Relaxed structures from a DFT study of interstitial O in amorphous In-Ga-Zn oxide (In:Ga:Zn = 4:1:1)

They can include metastable forms and reference structures, such as a clean host or a free molecule. Learned potentials proposed many of the starting structures, and made any amorphous part.

A periodic cell (Ga12In48O103Zn12, charge -2), relaxed in HSE06:
175
Lattice="13.1745 0 0 0 13.1745 0 0 0 13.1745" pbc="T T T"
In 7.674 0.313 0.248
In 10.242 3.826 0.191
Zn 3.608 8.689 0.347
In 5.596 11.01 0.268
Ga 2.871 0.153 0.495
O 7.849 6.671 0.515
Ga 10.901 7.213 0.517
O 1.183 12.661 0.548
O 1.195 3.44 0.631
O 12.704 7.289 0.753
Ga 6.522 7.895 0.94
Ga 10.672 10.641 0.87
O 11.098 12.536 0.906
O 4.908 6.957 0.994
O 6.214 1.791 1.129
Zn 12.786 2.48 1.11
In 0.471 5.466 1.158
O 2.061 9.723 1.337
O 12.578 10.389 1.254
O 3.4 1.672 1.412
O 4.065 12.225 1.4
O 8.929 1.463 1.544
O 3.536 4.649 1.479
O 11.93 4.304 1.671
O 6.916 12.129 1.663
O 4.763 9.655 1.759
O 9.197 4.268 1.935
Ga 2.545 3.165 1.954
Zn 5.42 0.277 2.211
O 10.164 7.218 2.199
In 0.404 8.652 2.208
In 7.584 2.93 2.269
In 0.028 12.289 2.288
O 1.479 6.723 2.414
O 9.677 10.22 2.39
Ga 3.236 10.829 2.419
O 12.687 1.235 2.496
In 10.503 0.54 2.58
In 8.34 6.28 2.562
In 4.901 5.508 2.73
O 6.986 7.954 2.736
O 6.818 4.9 2.945
Zn 8.174 11.435 2.974
O 1.904 12.044 3.248
Ga 10.273 8.724 3.301
O 1.461 3.233 3.441
In 10.711 4.311 3.444
O 12.059 8.735 3.638
In 5.542 9.156 3.688
O 11.77 12.313 3.722
O 4.263 7.285 3.751
O 4.457 3.724 3.922
Ga 2.34 7.102 3.943
O 10.56 2.234 3.991
O 9.142 12.838 4.01
O 5.471 0.529 4.061
O 4.021 10.604 4.123
O 1.558 8.726 4.199
In 12.814 2.252 4.322
O 7.301 2.614 4.327
O 9.29 5.506 4.433
O 6.935 10.716 4.364
Ga 5.278 2.242 4.732
O 9.242 8.361 4.742
O 12.318 4.235 4.759
In 2.413 13.103 4.949
In 2.642 3.79 5.056
O 3.275 1.762 5.227
O 2.673 5.85 5.205
In 8.956 1.399 5.263
Zn 2.535 9.997 5.256
In 7.703 4.535 5.372
Zn 12.618 8.647 5.45
In 10.704 11.931 5.384
In 5.939 12.223 5.467
O 0.59 0.986 5.637
In 4.667 6.689 5.735
O 6.043 8.383 5.724
In 7.927 9.506 5.858
O 5.929 5.19 6.139
Zn 9.705 7.004 6.136
O 1.687 11.548 6.223
Zn 12.214 5.317 6.288
O 11.749 10.348 6.318
O 7.43 0.311 6.42
O 4.216 12.846 6.427
O 10.494 0.537 6.493
O 11.659 7.207 6.469
O 9.156 11.067 6.514
O 5.456 2.45 6.579
O 8.582 3.035 6.623
O 0.914 8.674 6.927
O 3.677 9.781 6.91
O 2.62 3.664 7.129
O 8.487 5.78 7.18
O 6.559 10.782 7.301
Ga 0.43 0.763 7.448
In 3.647 1.865 7.407
O 3.674 7.209 7.424
O 0.577 5.583 7.536
O 9.035 8.554 7.485
In 0.251 10.623 7.535
In 7.067 2.038 7.733
In 5.466 9.026 7.717
In 3.234 11.705 7.769
O 11.306 4.747 7.957
Zn 6.324 5.407 8.027
Ga 2.545 8.625 7.99
In 7.989 12.184 7.981
In 10.329 10.106 8.123
O 2.114 0.548 8.203
O 12.583 2.029 8.248
In 2.636 5.48 8.229
In 9.378 4.237 8.3
In 12.9 7.401 8.273
O 12.739 12.48 8.272
In 10.797 0.735 8.543
O 6.453 7.341 8.57
In 13.059 3.976 8.786
O 1.987 10.299 8.848
O 12.182 9.443 8.888
O 9.786 12.022 9.009
O 6.998 3.727 9.057
In 8.519 7.464 9.138
O 7.078 0.529 9.195
O 9.481 2.292 9.157
O 4.562 5.345 9.179
O 1.772 7.391 9.205
O 4.178 1.884 9.48
O 4.436 9.019 9.561
O 4.067 12.195 9.663
O 1.655 4.446 9.798
O 9.274 5.684 9.984
O 9.737 9.113 10.132
Zn 12.981 12.212 10.209
In 5.146 3.698 10.314
In 2.489 0.638 10.351
O 12.383 7.059 10.37
In 5.24 7.218 10.364
O 11.642 0.567 10.55
In 5.489 0.303 10.582
In 3.191 10.471 10.568
In 8.16 2.277 10.747
O 12.126 3.895 10.706
Zn 11.122 5.611 10.752
O 7.507 7.691 11.007
In 11.782 9.101 10.978
O 1.564 11.987 11.003
O 0.958 1.87 11.172
Ga 12.284 2.148 11.224
In 1.378 7.24 11.214
O 6.161 2.17 11.417
O 5.839 5.497 11.555
O 0.721 9.126 11.644
O 12.038 11.161 11.569
In 1.721 3.724 11.707
O 8.912 0.73 11.849
In 7.981 5.746 11.847
O 3.538 7.421 11.802
In 8.604 9.312 11.947
O 3.798 3.676 12.01
In 10.522 12.669 12.004
O 3.692 0.674 12.086
O 8.567 3.77 12.137
O 6.342 12.426 12.126
O 3.842 10.318 12.432
O 1.589 5.681 12.52
O 10.434 5.811 12.607
In 3.999 5.63 12.82
In 0.79 10.831 12.784
O 9.306 11.12 12.757
O 11.491 2.229 12.881
O 10.558 8.834 12.856
Zn 4.771 2.214 13.015
O 6.857 9.369 13.091

A periodic cell (Ga12In48O102Zn12), relaxed in r2SCAN:
174
Lattice="13.1745 0 0 0 13.1745 0 0 0 13.1745" pbc="T T T"
O 7.118 9.464 0.121
In 7.74 0.268 0.172
In 10.332 3.827 0.187
In 5.651 11.006 0.271
Zn 3.61 8.752 0.441
Ga 2.905 0.254 0.547
Ga 11.022 7.229 0.478
O 1.198 12.794 0.545
O 1.37 3.362 0.564
O 7.614 6.335 0.597
O 4.872 7.214 0.766
O 12.789 7.228 0.844
Ga 6.648 7.881 0.805
Ga 10.796 10.64 0.924
O 11.28 12.557 0.993
O 6.266 1.769 1.083
Zn 12.956 2.531 1.22
In 0.658 5.419 1.339
O 2.134 9.85 1.326
O 12.677 10.438 1.339
O 4.118 12.261 1.334
O 8.958 1.498 1.424
O 3.523 1.708 1.521
O 4.098 4.593 1.49
O 12.006 4.341 1.679
O 6.959 12.159 1.656
O 4.793 9.752 1.845
Ga 2.775 3.309 1.875
O 9.263 4.223 1.957
O 10.073 7.328 2.053
Zn 5.467 0.31 2.175
In 7.6 2.931 2.212
In 0.51 8.683 2.193
O 1.78 6.88 2.272
In 0.078 12.442 2.314
In 10.502 0.633 2.469
In 5.234 6.001 2.509
O 9.83 10.281 2.493
Ga 3.327 10.942 2.454
O 12.638 1.381 2.64
In 8.452 6.174 2.584
O 6.797 7.677 2.697
Zn 8.199 11.384 2.907
O 1.606 3.991 3.076
O 6.836 4.852 3.171
O 1.999 12.158 3.223
Ga 10.331 8.681 3.299
In 10.923 4.202 3.48
O 12.115 8.626 3.612
In 5.559 9.147 3.707
O 4.253 7.349 3.794
O 9.231 12.78 3.898
O 5.263 0.284 4.049
O 10.328 2.23 3.965
Ga 2.359 7.063 3.966
O 12.038 12.616 4.015
O 7.083 2.441 4.231
O 1.601 8.731 4.205
O 4.115 10.724 4.226
O 7.018 10.614 4.308
O 9.479 5.407 4.428
O 3.427 2.178 4.71
O 9.219 8.223 4.661
In 12.218 1.575 4.822
Ga 5.318 1.948 4.836
In 2.617 0.109 4.851
O 12.53 3.823 4.938
In 1.88 3.728 5.101
In 8.822 1.283 5.184
O 2.674 5.728 5.177
Zn 2.522 10.066 5.245
In 7.711 4.503 5.276
In 10.674 11.814 5.284
Zn 12.73 8.58 5.402
In 5.793 11.988 5.442
O 0.924 1.261 5.701
In 4.656 6.569 5.713
O 6.087 8.3 5.71
In 7.97 9.401 5.829
O 5.891 5.049 6.089
Zn 9.749 6.919 6.106
Zn 12.186 5.208 6.248
O 1.71 11.672 6.162
O 7.364 0.242 6.337
O 10.725 0.615 6.269
O 11.748 10.284 6.251
O 11.702 7.126 6.376
O 4.15 13.073 6.416
O 8.559 2.967 6.488
O 9.139 11.032 6.454
O 5.446 2.409 6.609
O 0.957 8.7 6.871
O 3.691 9.87 6.868
O 8.431 5.713 7.042
O 2.372 3.555 7.138
O 6.501 10.778 7.219
O 3.703 7.246 7.375
In 0.278 10.661 7.436
Ga 0.571 0.803 7.481
In 3.651 1.97 7.495
O 0.574 5.561 7.454
O 9.097 8.499 7.472
In 5.448 8.983 7.647
In 7.117 2.006 7.728
In 3.232 11.786 7.76
O 11.291 4.739 7.93
Zn 6.446 5.425 7.935
In 7.965 12.145 7.929
Ga 2.585 8.692 8.009
O 12.598 2.06 8.12
In 10.379 10.106 8.081
In 9.351 4.232 8.243
In 2.607 5.503 8.152
In 12.921 7.405 8.212
O 12.796 12.524 8.236
O 2.189 0.581 8.293
In 10.882 0.737 8.457
O 6.509 7.353 8.618
In 13.065 3.985 8.782
O 12.246 9.456 8.84
O 1.959 10.379 8.814
O 9.84 12.073 8.848
O 9.448 2.22 8.993
O 7.087 3.74 9
O 4.57 5.254 9.005
O 1.751 7.418 9.132
O 7.095 0.473 9.157
In 8.569 7.576 9.243
O 4.292 8.986 9.419
O 4.239 1.922 9.514
O 4.092 12.187 9.681
O 1.595 4.665 9.849
O 9.293 5.703 9.913
O 9.82 9.25 10.109
In 5.056 7.11 10.167
Zn 13.069 12.228 10.178
In 5.252 3.707 10.283
In 2.559 0.639 10.42
O 12.402 7.062 10.36
O 11.722 0.594 10.514
In 5.54 0.282 10.581
In 3.159 10.435 10.574
In 8.264 2.252 10.709
O 12.07 3.882 10.682
Zn 11.12 5.622 10.724
In 11.912 9.143 10.946
O 1.009 1.935 11.047
O 1.623 11.988 11.057
In 1.38 7.146 11.172
O 7.735 7.756 11.178
Ga 12.345 2.164 11.255
O 6.266 2.15 11.393
O 5.899 5.518 11.418
O 3.513 7.287 11.574
O 0.851 9.13 11.645
O 12.139 11.204 11.581
In 1.784 3.759 11.684
O 9.021 0.7 11.794
In 8.047 5.729 11.817
O 3.873 3.676 11.974
In 8.76 9.443 11.973
O 3.768 0.722 12.135
O 8.686 3.751 12.084
O 6.443 12.347 12.064
In 10.69 12.741 12.07
O 4.028 10.17 12.361
O 1.69 5.68 12.63
O 10.421 5.854 12.589
In 4.058 5.642 12.758
In 0.86 10.873 12.829
O 10.718 8.904 12.861
O 9.428 11.225 12.87
O 11.63 2.21 12.954
Zn 4.866 2.263 12.989
